Relaxed crystal structures

Ba5Au6P6 (P-31m), relaxed in r2SCAN:
{"group": "P-31m", "cell": {"a": 7.445, "c": 9.487}, "sites": [["Ba", "1b", 0, 0, 0.5], ["Ba", "2c", "1/3", "2/3", 0], ["Ba", "2d", "1/3", "2/3", 0.5], ["Au", "6k", 0.3275, 0, 0.2483], ["P", "6k", 0.6652, 0, 0.2549]]}

LuAuP (P63/mmc), relaxed in r2SCAN:
{"group": "P6_3/mmc", "cell": {"a": 4.166, "c": 15.602}, "sites": [["Lu", "2a", 0, 0, 0], ["Lu", "2b", 0, 0, 0.25], ["Au", "4f", "1/3", "2/3", 0.1535], ["P", "4f", "2/3", "1/3", 0.1005]]}

Ca6Au5P7 (P-62m), relaxed in r2SCAN:
{"group": "P-62m", "cell": {"a": 7.347, "c": 8.026}, "sites": [["Ca", "6i", 0.3164, 0, 0.2481], ["Au", "2c", "1/3", "2/3", 0], ["Au", "3g", 0.6619, 0, 0.5], ["P", "1a", 0, 0, 0], ["P", "1b", 0, 0, 0.5], ["P", "2d", "1/3", "2/3", 0.5], ["P", "3f", 0.6559, 0, 0]]}

KAuP (P63/mmc), relaxed in r2SCAN:
{"group": "P6_3/mmc", "cell": {"a": 4.139, "c": 10.229}, "sites": [["K", "2a", 0, 0, 0], ["Au", "2d", "1/3", "2/3", 0.75], ["P", "2c", "1/3", "2/3", 0.25]]}
